Relaxed crystal structures

Co2OCl2 (Fddd), relaxed in r2SCAN:
{"group": "Fddd", "origin": 2, "cell": {"a": 6.027, "b": 10.693, "c": 9.864}, "sites": [["Co", "16c", 0, 0, 0], ["O", "8a", 0.125, 0.125, 0.125], ["Cl", "16g", 0.125, 0.125, 0.8067]]}

CoBrCl (Pmn21), relaxed in r2SCAN:
{"group": "Pmn2_1", "cell": {"a": 3.731, "b": 5.743, "c": 6.094}, "sites": [["Co", "2a", 0, 0.2681, 0], ["Cl", "2a", 0, 0.5296, 0.3268], ["Br", "2a", 0, 0.969, 0.6719]]}

Co2SeCl2 (I-4m2), relaxed in r2SCAN:
{"group": "I-4m2", "cell": {"a": 3.783, "c": 16.416}, "sites": [["Se", "2a", 0, 0, 0], ["Co", "4f", 0, 0.5, 0.0882], ["Cl", "4e", 0, 0, 0.3342]]}

CuCoSeCl (I212121), relaxed in r2SCAN:
{"group": "I2_12_12_1", "cell": {"a": 5.539, "b": 5.557, "c": 10.767}, "sites": [["Co", "4c", 0, 0.25, 0.1262], ["Cu", "4c", 0, 0.25, 0.6398], ["Se", "4a", 0.2418, 0, 0.25], ["Cl", "4b", 0.25, 0.4904, 0]]}

LiCoSeCl (I212121), relaxed in r2SCAN:
{"group": "I2_12_12_1", "cell": {"a": 5.684, "b": 5.732, "c": 10.701}, "sites": [["Co", "4c", 0, 0.25, 0.134], ["Li", "4c", 0, 0.25, 0.6153], ["Se", "4a", 0.2418, 0, 0.25], ["Cl", "4b", 0.25, 0.4704, 0]]}

CoICl (I212121), relaxed in r2SCAN:
{"group": "I2_12_12_1", "cell": {"a": 5.922, "b": 6.346, "c": 10.46}, "sites": [["Co", "4c", 0, 0.25, 0.1151], ["I", "4a", 0.2468, 0, 0.25], ["Cl", "4b", 0.25, 0.4426, 0]]}

Co2ClF5 (C2), relaxed in r2SCAN:
{"group": "I2", "cell": {"a": 5.509, "b": 4.973, "c": 7.95, "beta": 89.89}, "sites": [["Co", "4c", 0.0007, 0, 0.2626], ["Cl", "2a", 0, 0.1925, 0], ["F", "2b", 0, 0.901, 0.5], ["F", "4c", 0.7527, 0.2405, 0.3117], ["F", "4c", 0.2742, 0.2419, 0.3063]]}

Co2ClF5 (C2), relaxed in r2SCAN+U:
{"group": "I2", "cell": {"a": 5.52, "b": 4.976, "c": 7.966, "beta": 90.1}, "sites": [["Co", "4c", 0.0009, 0, 0.263], ["Cl", "2a", 0, 0.1957, 0], ["F", "2b", 0, 0.9011, 0.5], ["F", "4c", 0.7569, 0.2459, 0.3115], ["F", "4c", 0.2763, 0.2414, 0.3074]]}

AgCoSeCl (I212121), relaxed in r2SCANh:
{"group": "I2_12_12_1", "cell": {"a": 6.102, "b": 6.062, "c": 10.695}, "sites": [["Co", "4c", 0, 0.25, 0.1205], ["Ag", "4c", 0, 0.25, 0.6739], ["Se", "4a", 0.1975, 0, 0.25], ["Cl", "4b", 0.25, 0.4451, 0]]}

AgCo2SeCl3 (P2221), relaxed in r2SCAN:
{"group": "P222_1", "cell": {"a": 5.99, "b": 10.024, "c": 5.991}, "sites": [["Se", "2a", 0.1943, 0, 0], ["Ag", "2d", 0.5, 0.0861, 0.25], ["Co", "2c", 0, 0.8602, 0.25], ["Co", "2d", 0.5, 0.615, 0.25], ["Cl", "4e", 0.2467, 0.731, 0.4516], ["Cl", "2b", 0.2934, 0.5, 0]]}

AgCo2SeCl3 (P-4m2), relaxed in r2SCAN:
{"group": "P-4m2", "cell": {"a": 3.775, "c": 11.411}, "sites": [["Se", "1a", 0, 0, 0], ["Co", "2g", 0, 0.5, 0.1269], ["Cl", "2f", 0.5, 0.5, 0.2391], ["Ag", "1c", 0.5, 0.5, 0.5], ["Cl", "1d", 0, 0, 0.5]]}

AgCo2SeCl3 (R-3m), relaxed in r2SCAN:
{"group": "R-3m", "cell": {"a": 7.327, "c": 19.371}, "sites": [["Ag", "6c", 0, 0, 0.1423], ["Co", "3b", 0, 0, 0.5], ["Co", "9e", 0.5, 0, 0], ["Se", "6c", 0, 0, 0.2706], ["Cl", "18h", 0.1844, 0.8156, 0.0842]]}
